Relaxed structures from a DFT study of interstitial H in amorphous InGaZnO4 (cooled at 270 K/ps)

They can include metastable forms and reference structures, such as a clean host or a free molecule. Learned potentials proposed many of the starting structures, and made any amorphous part.

A periodic cell (24 Ga, 1 H, 24 In, 96 O and 24 Zn atoms, charge +1), relaxed in r2SCAN:
169
Lattice="12.9558 0 0 0 12.9558 0 0 0 12.9558" pbc="T T T"
O 4.497 4.419 0.136
O 9.461 6.801 0.331
Ga 10.148 5.11 0.4
Zn 4.588 11.931 0.369
O 10.575 1.401 0.627
Zn 4.428 2.187 0.696
Zn 7.564 3.455 0.729
Ga 1.93 10.788 0.838
Ga 5.208 6.009 0.941
O 5.999 10.607 0.964
O 7.902 12.816 1.101
O 11.711 4.58 1.242
Zn 12.3 0.114 1.257
O 2.528 1.464 1.303
O 9.304 3.809 1.372
In 0.44 5.778 1.441
O 3.66 6.98 1.355
O 9.774 9.718 1.403
O 1.765 4.177 1.484
O 12.239 7.741 1.501
O 0.442 11.419 1.606
O 4.907 0.33 1.694
O 6.168 2.606 1.801
Zn 9.922 7.822 1.833
Ga 10.895 2.86 1.855
In 11.778 10.216 2.013
O 3.23 10.332 2.039
O 12.567 1.882 2.088
Zn 9.063 11.479 2.058
Ga 6.62 0.785 2.168
Ga 1.293 2.547 2.181
O 6.188 5.447 2.391
O 10.856 12.124 2.449
Zn 3.725 8.418 2.616
Ga 6.074 10.313 2.825
O 5.655 8.561 2.937
Zn 3.365 0.619 2.962
Ga 5.791 3.822 3.212
O 7.78 10.793 3.32
O 1.04 6.298 3.388
O 10.294 7.101 3.505
O 10.349 2.419 3.592
O 4.015 3.996 3.606
Zn 10.82 0.569 3.713
Zn 6.199 6.908 3.738
Zn 2.817 5.597 3.829
In 12.339 7.458 3.826
O 12.447 9.524 3.834
O 7.199 0.631 3.889
Ga 3.181 10.827 3.868
O 4.98 11.359 3.927
O 1.643 2.175 3.991
O 2.227 12.347 4.111
O 4.383 1.483 4.431
O 7.143 3.44 4.431
O 3.003 9.086 4.401
O 4.422 6.579 4.681
Ga 3.168 2.847 4.858
Ga 8.068 1.85 5.013
O 7.549 6.653 5.026
Ga 8.341 11.239 4.977
O 9.422 12.796 5.137
Zn 11.17 3.106 5.182
In 9.345 7.683 5.271
In 5.524 12.923 5.291
In 1.105 0.568 5.398
O 11.981 0.901 5.437
O 9.372 9.807 5.503
O 2.448 4.516 5.599
Ga 4.033 8.177 5.615
In 8.156 4.745 5.674
Zn 12.337 9.68 5.704
O 11.542 7.759 5.876
O 9.354 2.821 6.047
O 12.205 4.383 6.144
O 7.038 11.565 6.249
Zn 4.096 5.546 6.399
O 9.781 5.834 6.421
O 5.383 9.189 6.365
Ga 10.787 12.809 6.406
O 6.884 1.378 6.472
O 2.506 1.814 6.522
Ga 1.009 4.656 6.76
O 11.425 11.147 6.814
O 4.236 12.282 6.84
Ga 11.574 6.149 6.898
O 3.144 7.186 6.881
O 0.849 9.558 6.958
H 2.138 2.529 7.151
O 0.406 6.271 7.438
O 8.462 8.133 7.453
Ga 6.632 8.379 7.507
O 0.968 12.64 7.481
O 4.82 4.308 7.63
O 7.407 4.569 7.582
In 9.768 9.849 7.561
In 7.741 12.764 7.756
O 9.805 0.535 7.867
Zn 10.275 2.49 7.905
In 1.603 7.953 7.942
In 4.769 10.626 7.939
In 6.238 2.665 8.003
O 1.754 3.639 8.134
O 5.614 6.982 8.089
In 3.017 0.399 8.205
Zn 8.828 6.155 8.205
In 12.941 10.714 8.406
O 12.139 2.158 8.607
Ga 0.031 0.585 8.846
O 10.737 6.431 8.8
O 11.336 9.309 8.781
O 3.343 9.351 8.824
O 4.337 1.941 8.928
Ga 6.27 5.398 8.886
O 6.35 9.602 8.916
O 8.782 11.161 8.924
O 9.674 3.818 9.104
O 7.001 0.938 9.273
In 3.568 3.956 9.258
O 4.021 12.012 9.59
O 11.907 12.231 9.623
In 4.248 7.605 9.654
O 1.592 1.03 9.797
O 7.709 6.267 9.779
O 2.129 7.123 9.779
In 0.698 3.079 9.927
O 6.468 3.612 9.902
Ga 10.88 4.922 9.944
Ga 10.947 7.949 9.904
In 9.891 12.682 9.955
O 12.661 4.857 10.077
O 4.755 5.592 10.146
Zn 7.872 9.72 10.073
O 0.987 10.543 10.212
In 5.251 0.725 10.498
Ga 0.957 6.069 10.709
In 2.983 10.45 10.705
In 8.433 3.334 10.786
O 2.23 4.428 10.8
O 9.387 8.411 10.789
O 12.376 7.364 10.873
O 10.072 1.532 10.969
Zn 12.662 11.362 11.409
Zn 5.608 4.43 11.515
O 10.014 4.758 11.538
O 4.2 8.796 11.504
O 3.923 1.722 11.832
In 8.025 6.702 11.769
O 5.844 12.259 11.833
O 0.52 2.586 11.949
O 9.054 12.086 11.862
Zn 11.784 1.702 11.98
O 7.598 9.814 11.993
In 1.93 0.937 12.121
O 7.385 4.717 12.23
O 12.924 0.041 12.328
O 7.691 2.014 12.263
Zn 9.677 9.685 12.356
O 11.625 10.076 12.43
O 1.35 6.444 12.547
O 2.815 11.825 12.475
Ga 9.079 0.888 12.636
In 12.843 8.382 12.554
Ga 7.31 11.562 12.618
Zn 2.557 4.343 12.69
Zn 2.946 7.773 12.703
Zn 5.852 9.022 12.724
O 1.721 9.293 12.736
O 6.202 7.151 12.799

A periodic cell (24 Ga, 1 H, 24 In, 96 O and 24 Zn atoms, charge +1), relaxed in HSE06:
169
Lattice="12.9558 0 0 0 12.9558 0 0 0 12.9558" pbc="T T T"
O 4.485 4.442 0.141
O 9.441 6.79 0.348
Ga 10.137 5.106 0.4
Zn 4.58 11.948 0.373
O 10.588 1.391 0.611
Zn 4.419 2.178 0.69
Zn 7.579 3.447 0.716
Ga 1.911 10.749 0.827
Ga 5.216 6.031 0.926
O 5.992 10.622 0.969
O 7.897 12.835 1.093
Zn 12.281 0.104 1.237
O 11.707 4.588 1.228
O 2.533 1.46 1.291
O 3.684 7.011 1.348
O 9.318 3.791 1.361
In 0.427 5.775 1.427
O 9.908 9.775 1.387
O 1.753 4.18 1.496
O 12.235 7.733 1.497
O 0.349 11.326 1.491
O 4.915 0.343 1.7
O 6.176 2.616 1.798
Ga 10.922 2.858 1.83
Zn 10.008 7.845 1.784
O 12.585 1.873 2.045
O 3.192 10.327 2.05
Zn 9.08 11.521 2.042
Ga 6.624 0.798 2.173
Ga 1.3 2.541 2.164
In 11.768 10.263 2.267
O 6.171 5.465 2.387
O 10.867 12.161 2.507
Zn 3.751 8.431 2.626
Ga 6.096 10.326 2.824
Zn 3.358 0.616 2.964
O 5.676 8.58 2.957
Ga 5.784 3.842 3.194
O 7.809 10.8 3.308
O 1.02 6.284 3.372
O 10.316 7.185 3.505
O 10.412 2.467 3.577
O 4.017 3.98 3.62
Zn 6.201 6.912 3.744
Zn 10.819 0.616 3.77
Zn 2.805 5.573 3.808
O 7.208 0.663 3.893
In 12.35 7.425 3.855
O 12.568 9.478 3.929
Ga 3.189 10.821 3.874
O 4.985 11.363 3.919
O 1.653 2.141 3.97
O 2.208 12.322 4.096
O 4.371 1.455 4.448
O 7.108 3.49 4.446
O 3.027 9.089 4.42
O 4.41 6.576 4.677
Ga 3.159 2.826 4.849
Ga 7.988 1.908 5.032
O 7.567 6.65 5.021
Ga 8.362 11.222 4.977
O 9.461 12.739 5.14
Zn 11.12 3.195 5.174
In 9.348 7.672 5.274
In 5.524 12.91 5.293
In 1.115 0.547 5.394
O 12.006 0.84 5.455
O 9.362 9.776 5.529
O 2.418 4.5 5.579
Ga 4.039 8.165 5.627
In 8.128 4.764 5.72
Zn 12.36 9.613 5.795
O 11.546 7.731 5.887
O 9.321 2.836 6.026
O 12.185 4.416 6.158
O 7.056 11.585 6.23
Zn 4.054 5.513 6.369
O 5.376 9.18 6.385
Ga 10.803 12.765 6.414
O 6.854 1.383 6.477
O 2.495 1.812 6.51
O 9.764 5.851 6.453
Ga 0.993 4.653 6.758
O 11.432 11.106 6.84
O 4.24 12.272 6.84
Ga 11.566 6.157 6.947
O 3.173 7.173 6.906
O 0.88 9.534 7.024
H 2.131 2.522 7.134
O 0.414 6.268 7.443
O 8.45 8.142 7.483
Ga 6.627 8.416 7.541
O 0.995 12.628 7.461
O 4.802 4.323 7.636
O 7.369 4.525 7.595
In 9.777 9.827 7.581
In 7.748 12.764 7.744
O 9.805 0.522 7.853
Zn 10.281 2.466 7.936
In 4.748 10.623 7.94
In 6.203 2.655 8.01
In 1.627 7.919 7.962
O 1.749 3.635 8.114
In 3.017 0.393 8.188
Zn 8.836 6.221 8.238
O 5.656 7.028 8.192
In 12.944 10.691 8.436
O 12.163 2.153 8.579
Ga 0.059 0.586 8.806
O 10.752 6.446 8.829
O 3.372 9.333 8.846
O 11.345 9.271 8.782
O 4.313 1.942 8.914
Ga 6.256 5.384 8.89
O 6.377 9.692 8.891
O 8.812 11.167 8.912
O 9.688 3.803 9.124
O 6.944 0.909 9.232
In 3.554 3.951 9.244
O 4.012 12.012 9.577
O 11.93 12.241 9.573
In 4.228 7.588 9.694
O 1.601 1.034 9.77
O 7.741 6.133 9.814
O 2.106 7.13 9.811
In 0.705 3.077 9.908
O 6.422 3.589 9.91
In 9.925 12.658 9.938
Ga 10.88 4.928 9.955
Ga 10.949 7.972 9.973
O 12.658 4.84 10.082
O 4.735 5.583 10.142
Zn 7.872 9.754 10.079
O 1.035 10.585 10.2
In 5.228 0.708 10.472
Ga 0.936 6.061 10.732
In 3.006 10.457 10.696
In 8.387 3.436 10.763
O 2.231 4.409 10.774
O 9.318 8.366 10.767
O 10.134 1.486 10.937
O 12.343 7.311 10.957
Zn 12.673 11.384 11.373
Zn 5.586 4.443 11.518
O 9.998 4.777 11.538
O 4.182 8.805 11.517
O 3.928 1.683 11.828
In 8.026 6.707 11.773
O 9.033 12.114 11.84
O 5.828 12.278 11.832
O 0.541 2.568 11.917
Zn 11.814 1.68 11.96
O 7.606 9.861 12.006
O 11.524 9.996 12.012
In 1.94 0.939 12.105
O 7.749 2.057 12.216
O 7.357 4.738 12.248
O 0.002 0.032 12.322
Zn 9.641 9.745 12.323
O 2.808 11.793 12.485
Ga 9.118 0.921 12.566
O 1.398 6.357 12.557
In 12.752 8.454 12.576
Ga 7.298 11.611 12.616
Zn 2.547 4.416 12.69
Zn 2.905 7.762 12.705
Zn 5.851 9.042 12.726
O 6.212 7.173 12.785
O 1.662 9.252 12.751

A periodic cell (24 Ga, 24 In, 96 O and 24 Zn atoms), relaxed in r2SCAN:
168
Lattice="12.9558 0 0 0 12.9558 0 0 0 12.9558" pbc="T T T"
O 4.522 4.404 0.145
O 9.453 6.807 0.333
Ga 10.141 5.116 0.4
Zn 4.596 11.917 0.357
O 10.569 1.395 0.624
Zn 4.446 2.16 0.674
Zn 7.555 3.457 0.746
Ga 1.941 10.79 0.84
Ga 5.222 6 0.947
O 6.007 10.595 0.953
O 7.892 12.807 1.089
O 11.709 4.593 1.234
Zn 12.317 0.114 1.256
O 2.536 1.48 1.255
O 3.67 6.974 1.34
O 9.306 3.81 1.371
In 0.436 5.793 1.433
O 9.761 9.715 1.389
O 1.777 4.207 1.498
O 12.229 7.77 1.496
O 0.453 11.418 1.609
O 4.904 0.314 1.68
O 6.163 2.591 1.806
Ga 10.899 2.857 1.844
Zn 9.914 7.83 1.835
In 11.783 10.206 1.981
O 3.244 10.3 2.025
Zn 9.062 11.477 2.039
O 12.576 1.898 2.05
Ga 1.305 2.557 2.149
Ga 6.61 0.772 2.172
O 6.161 5.412 2.414
O 10.86 12.114 2.422
Zn 3.729 8.383 2.637
Ga 6.087 10.286 2.813
O 5.666 8.535 2.932
Zn 3.344 0.65 2.957
Ga 5.749 3.777 3.237
O 7.794 10.769 3.306
O 1.028 6.305 3.38
O 10.285 7.091 3.498
O 10.357 2.4 3.576
Zn 10.815 0.545 3.7
O 3.997 3.974 3.684
Zn 2.774 5.536 3.85
Zn 6.174 6.876 3.756
In 12.33 7.465 3.817
O 12.422 9.53 3.826
Ga 3.201 10.817 3.847
O 7.236 0.61 3.876
O 1.688 2.141 3.918
O 5.003 11.333 3.916
O 2.235 12.324 4.065
O 4.466 1.499 4.356
O 7.147 3.43 4.42
O 3.011 9.082 4.408
O 4.388 6.58 4.688
Ga 3.153 2.768 4.944
Ga 8.064 1.847 5.008
O 7.552 6.641 5.019
Ga 8.355 11.233 4.959
O 9.447 12.775 5.124
Zn 11.188 3.045 5.178
In 9.344 7.675 5.27
In 5.526 12.919 5.268
In 1.132 0.563 5.388
O 11.99 0.888 5.413
O 9.379 9.795 5.493
O 2.416 4.497 5.615
Ga 4.028 8.174 5.638
In 8.162 4.734 5.663
Zn 12.334 9.674 5.698
O 11.547 7.74 5.865
O 9.355 2.812 6.035
O 12.193 4.31 6.179
O 7.058 11.569 6.226
O 2.494 1.729 6.418
Zn 4.034 5.512 6.385
O 9.787 5.827 6.407
O 5.373 9.205 6.368
Ga 10.804 12.805 6.4
O 6.888 1.384 6.469
Ga 1.006 4.533 6.808
O 11.428 11.139 6.806
O 4.273 12.313 6.835
Ga 11.583 6.11 6.872
O 3.18 7.192 6.942
O 0.845 9.531 6.95
O 0.402 6.218 7.402
O 8.463 8.14 7.451
Ga 6.635 8.429 7.513
O 0.937 12.607 7.5
O 4.848 4.354 7.644
O 7.425 4.584 7.577
In 9.779 9.851 7.553
In 7.738 12.761 7.745
O 9.81 0.539 7.851
Zn 10.292 2.496 7.9
In 1.555 7.901 7.923
In 4.739 10.663 7.944
In 6.244 2.677 8.003
In 2.999 0.541 8.096
O 5.648 7.034 8.134
Zn 8.829 6.153 8.195
O 1.745 3.756 8.275
In 0.01 10.724 8.395
O 12.134 2.162 8.63
Ga 0.044 0.595 8.849
O 10.74 6.422 8.79
O 11.35 9.307 8.764
O 3.336 9.371 8.826
O 4.36 1.982 8.924
Ga 6.265 5.413 8.874
O 6.373 9.686 8.888
O 8.804 11.17 8.914
O 9.678 3.812 9.109
O 6.998 0.93 9.267
In 3.559 3.982 9.26
In 4.214 7.608 9.629
O 3.962 12.061 9.551
O 11.91 12.235 9.628
O 1.598 1.047 9.801
O 7.724 6.25 9.782
O 2.105 7.127 9.775
O 6.483 3.627 9.898
Ga 10.872 4.927 9.948
Ga 10.952 7.948 9.884
In 9.899 12.698 9.942
In 0.702 3.088 9.958
O 4.755 5.605 10.148
Zn 7.883 9.742 10.064
O 12.637 4.848 10.173
O 0.968 10.509 10.222
In 5.219 0.697 10.459
Ga 0.968 6.055 10.731
In 2.975 10.476 10.684
In 8.428 3.342 10.791
O 9.393 8.418 10.772
O 2.242 4.457 10.863
O 12.373 7.374 10.86
O 10.071 1.539 10.97
Zn 12.652 11.361 11.401
Zn 5.606 4.429 11.505
O 9.982 4.785 11.536
O 4.2 8.805 11.489
O 3.936 1.716 11.81
In 8.025 6.694 11.765
O 9.048 12.092 11.846
O 5.837 12.236 11.803
Zn 11.786 1.693 11.982
O 0.521 2.579 11.973
O 7.601 9.811 11.981
In 1.937 0.934 12.097
O 7.373 4.719 12.248
O 12.927 0.034 12.324
O 7.694 2.023 12.271
Zn 9.678 9.669 12.347
O 11.626 10.08 12.447
In 12.856 8.387 12.536
O 2.82 11.826 12.469
Ga 9.075 0.889 12.629
O 1.326 6.498 12.561
Ga 7.307 11.561 12.601
Zn 2.588 4.331 12.723
Zn 2.957 7.794 12.705
Zn 5.848 9.018 12.703
O 1.725 9.304 12.735
O 6.212 7.151 12.811

A periodic cell (24 Ga, 24 In, 96 O and 24 Zn atoms), relaxed in HSE06:
168
Lattice="12.9558 0 0 0 12.9558 0 0 0 12.9558" pbc="T T T"
O 4.516 4.429 0.142
O 9.44 6.791 0.337
Ga 10.137 5.107 0.396
Zn 4.601 11.94 0.351
O 10.582 1.398 0.605
Zn 4.447 2.143 0.673
Zn 7.573 3.45 0.74
Ga 1.941 10.775 0.841
Ga 5.221 6.019 0.939
O 6.002 10.606 0.954
O 7.891 12.819 1.083
O 2.548 1.476 1.249
O 11.71 4.591 1.216
Zn 12.332 0.107 1.253
O 3.684 7.002 1.335
O 9.319 3.803 1.373
In 0.426 5.78 1.427
O 9.787 9.724 1.396
O 1.769 4.205 1.49
O 12.224 7.744 1.49
O 0.446 11.395 1.601
O 4.918 0.323 1.689
O 6.17 2.602 1.807
Ga 10.92 2.852 1.825
Zn 9.916 7.83 1.82
O 12.598 1.9 2.01
In 11.778 10.222 2.014
O 3.23 10.299 2.04
Zn 9.067 11.492 2.038
Ga 1.32 2.552 2.137
Ga 6.621 0.783 2.177
O 6.142 5.433 2.411
O 10.868 12.125 2.416
Zn 3.747 8.398 2.647
Ga 6.091 10.303 2.81
Zn 3.343 0.646 2.965
O 5.678 8.555 2.952
Ga 5.739 3.801 3.223
O 7.795 10.789 3.307
O 1.003 6.292 3.371
O 10.283 7.108 3.495
O 10.406 2.406 3.556
Zn 10.8 0.544 3.717
O 3.996 3.966 3.699
Zn 6.175 6.886 3.762
In 12.319 7.456 3.799
O 12.419 9.511 3.829
O 7.242 0.646 3.884
O 1.694 2.123 3.904
Zn 2.757 5.524 3.852
Ga 3.205 10.816 3.856
O 5.002 11.342 3.917
O 2.231 12.314 4.077
O 4.458 1.481 4.376
O 7.114 3.481 4.437
O 3.024 9.089 4.428
O 4.38 6.584 4.691
Ga 3.145 2.752 4.939
Ga 7.994 1.905 5.022
O 7.567 6.646 5.013
Ga 8.364 11.216 4.965
O 9.487 12.712 5.112
Zn 11.166 3.064 5.169
In 9.352 7.667 5.264
In 5.524 12.914 5.275
In 1.132 0.55 5.385
O 12.004 0.852 5.421
O 9.352 9.764 5.522
O 2.4 4.484 5.611
Ga 4.034 8.171 5.649
In 8.146 4.757 5.689
Zn 12.344 9.645 5.708
O 11.552 7.719 5.848
O 9.329 2.824 6.012
O 12.18 4.312 6.182
O 7.072 11.603 6.217
O 2.479 1.718 6.412
Zn 4.013 5.498 6.372
O 9.778 5.84 6.417
O 5.37 9.2 6.389
Ga 10.817 12.771 6.396
O 6.864 1.406 6.481
Ga 0.991 4.526 6.803
O 11.431 11.107 6.816
O 4.284 12.313 6.847
Ga 11.577 6.108 6.871
O 3.198 7.188 6.957
O 0.84 9.502 6.977
O 0.396 6.21 7.392
O 8.454 8.147 7.487
Ga 6.633 8.457 7.546
O 0.945 12.587 7.497
O 7.41 4.595 7.588
In 9.782 9.838 7.566
O 4.842 4.366 7.652
In 7.745 12.776 7.738
O 9.815 0.527 7.834
Zn 10.299 2.473 7.923
In 1.556 7.87 7.912
In 4.729 10.664 7.948
In 6.22 2.682 8.017
In 2.999 0.542 8.085
Zn 8.822 6.189 8.21
O 5.667 7.071 8.208
O 1.741 3.762 8.267
In 0.013 10.705 8.4
O 12.153 2.144 8.622
Ga 0.063 0.58 8.839
O 10.739 6.418 8.803
O 11.345 9.295 8.775
O 3.354 9.37 8.837
O 4.34 1.992 8.922
Ga 6.259 5.419 8.886
O 6.392 9.755 8.872
O 8.823 11.183 8.9
O 9.683 3.791 9.124
O 6.952 0.918 9.237
In 3.548 3.987 9.249
O 3.952 12.062 9.546
In 4.187 7.602 9.645
O 11.926 12.225 9.614
O 1.609 1.047 9.781
O 7.738 6.201 9.814
O 2.084 7.127 9.77
In 0.705 3.085 9.94
O 6.471 3.627 9.898
Ga 10.945 7.944 9.902
In 9.926 12.678 9.928
Ga 10.87 4.921 9.951
O 4.736 5.6 10.143
Zn 7.884 9.782 10.07
O 12.634 4.837 10.17
O 0.986 10.513 10.212
In 5.2 0.683 10.439
Ga 0.957 6.049 10.733
In 2.98 10.481 10.672
In 8.407 3.394 10.784
O 2.238 4.456 10.847
O 9.384 8.418 10.78
O 10.111 1.499 10.947
O 12.358 7.36 10.885
Zn 12.669 11.349 11.399
Zn 5.601 4.451 11.506
O 9.982 4.779 11.536
O 4.182 8.809 11.487
O 3.941 1.684 11.811
In 8.021 6.697 11.778
O 9.044 12.1 11.833
O 5.84 12.258 11.8
O 0.541 2.557 11.936
Zn 11.812 1.665 11.973
O 7.6 9.84 11.983
In 1.947 0.931 12.085
O 7.742 2.048 12.247
O 0.008 0.018 12.325
O 7.365 4.728 12.257
Zn 9.678 9.689 12.347
O 11.624 10.07 12.418
In 12.832 8.382 12.55
O 2.823 11.803 12.47
Ga 9.108 0.9 12.587
O 1.327 6.473 12.562
Ga 7.306 11.587 12.601
Zn 2.588 4.364 12.715
Zn 2.936 7.799 12.71
Zn 5.848 9.034 12.69
O 6.218 7.165 12.804
O 1.692 9.288 12.757

A periodic cell (24 Ga, 1 H, 24 In, 96 O and 24 Zn atoms, charge +1), relaxed in r2SCAN:
169
Lattice="12.9558 0 0 0 12.9558 0 0 0 12.9558" pbc="T T T"
O 4.556 4.369 0.148
O 9.412 6.807 0.331
Zn 4.548 12.007 0.257
Ga 10.116 5.122 0.35
O 10.48 1.411 0.651
Zn 7.498 3.454 0.671
Zn 4.382 2.245 0.768
Ga 1.923 10.571 0.759
Ga 5.291 5.973 0.911
O 5.947 10.657 0.92
O 0.104 10.659 0.958
Zn 12.033 0.17 1.147
O 7.857 12.848 1.107
O 2.497 1.448 1.186
O 11.68 4.579 1.187
O 9.263 3.791 1.273
O 3.724 6.912 1.319
O 9.964 9.82 1.349
In 0.419 5.77 1.378
O 12.245 7.675 1.466
O 4.863 0.361 1.639
O 1.783 4.172 1.573
Zn 10.059 7.854 1.722
O 6.183 2.604 1.83
Ga 10.87 2.9 1.826
O 12.531 1.865 2.041
O 3.117 10.177 2.038
Zn 9.076 11.547 2
Ga 1.272 2.5 2.14
Ga 6.562 0.78 2.217
O 6.221 5.415 2.392
In 11.726 10.272 2.469
O 10.914 12.189 2.498
Zn 3.747 8.296 2.644
O 5.706 8.524 2.846
Ga 6.082 10.293 2.773
Zn 3.295 0.576 2.951
Ga 5.798 3.814 3.246
O 7.805 10.783 3.244
O 1.037 6.255 3.334
O 10.336 7.249 3.472
O 10.373 2.516 3.572
O 4.041 3.895 3.716
Zn 2.739 5.379 3.706
Zn 6.229 6.883 3.73
Zn 10.868 0.682 3.758
O 4.953 11.307 3.844
O 7.218 0.603 3.907
O 1.734 2.005 3.879
In 12.383 7.387 3.864
Ga 3.159 10.739 3.856
O 12.737 9.455 3.972
O 2.106 12.211 3.97
O 4.435 1.377 4.363
O 3.023 8.999 4.401
O 7.115 3.48 4.499
O 4.419 6.516 4.599
Ga 3.147 2.666 4.949
Ga 8.368 11.248 4.912
Ga 7.97 1.88 5.047
O 7.566 6.643 5.053
O 9.503 12.741 5.077
Zn 11.12 3.166 5.186
In 9.358 7.688 5.256
In 5.47 12.808 5.308
In 1.19 0.472 5.448
O 12.057 0.863 5.404
O 9.4 9.803 5.429
O 2.336 4.4 5.524
Ga 4.012 8.053 5.614
In 8.179 4.747 5.796
O 11.546 7.725 5.872
Zn 12.495 9.524 5.853
O 9.318 2.819 6.032
O 12.118 4.383 6.209
Zn 3.999 5.372 6.203
O 7.074 11.536 6.209
O 5.301 9.189 6.334
Ga 10.872 12.757 6.353
O 6.81 1.333 6.487
O 2.553 1.655 6.48
O 9.728 5.927 6.579
O 11.504 11.085 6.748
O 4.066 12.084 6.683
Ga 0.955 4.561 6.754
O 3.16 7.021 6.863
Ga 11.566 6.185 7.013
O 0.983 9.499 7.093
O 0.424 6.262 7.37
O 8.455 8.258 7.443
Ga 6.638 8.451 7.374
O 7.215 4.298 7.539
In 9.833 9.901 7.504
O 0.907 12.586 7.539
O 4.631 4.407 7.745
In 7.766 12.791 7.69
O 9.882 0.515 7.759
Zn 10.349 2.453 7.915
In 5.912 2.693 7.854
In 4.507 10.517 7.92
O 5.743 6.988 7.956
In 1.693 7.822 8.014
In 3.05 0.375 8.186
O 1.715 3.864 8.253
Zn 8.963 6.535 8.373
In 12.948 10.723 8.426
O 12.2 2.206 8.688
Ga 6.258 5.387 8.711
O 11.378 9.243 8.691
O 4.823 1.273 8.813
Ga 0.018 0.594 8.874
O 10.879 6.521 8.917
O 3.285 9.048 8.914
O 8.764 11.098 8.861
O 6.196 9.452 8.977
O 9.749 3.82 9.062
In 3.209 4.919 9.22
O 7.705 0.731 9.51
O 3.703 11.71 9.453
O 11.779 12.291 9.59
O 7.743 5.971 9.705
In 4.793 7.858 9.74
O 2.106 6.687 9.779
O 1.602 0.959 9.86
Ga 10.922 4.938 9.934
In 9.703 12.797 9.912
In 0.869 3.058 9.978
O 6.339 3.263 9.975
Zn 7.853 9.721 9.999
O 4.939 5.785 10.148
Ga 10.972 8.245 10.149
O 12.682 4.776 10.343
O 0.832 10.47 10.292
In 5.904 1.136 10.637
O 9.162 8.261 10.611
In 8.415 3.375 10.665
In 2.837 10.313 10.72
O 2.737 3.791 10.9
Ga 0.693 6.231 10.854
O 10.029 1.625 11.022
O 12.31 7.438 11.153
H 3.642 2.499 11.317
Zn 12.406 11.399 11.31
Zn 5.545 4.394 11.423
O 9.932 4.859 11.479
O 4.284 8.814 11.564
O 11.252 9.815 11.57
In 8.06 6.632 11.682
O 4.034 1.703 11.796
O 5.824 12.365 11.757
Zn 11.735 1.76 11.906
O 9.039 12.11 11.905
O 0.507 2.511 11.982
O 7.568 9.879 11.959
In 1.828 0.818 12.114
O 7.55 1.967 12.161
O 7.337 4.674 12.15
Zn 9.506 9.857 12.326
O 12.774 12.932 12.357
O 1.529 6.166 12.525
O 1.802 9.124 12.528
O 2.729 11.785 12.518
Ga 9.011 0.934 12.615
Zn 3.007 7.629 12.642
Ga 7.24 11.623 12.597
Zn 2.575 4.393 12.736
In 12.699 8.783 12.707
O 6.262 7.132 12.758
Zn 5.892 9 12.807
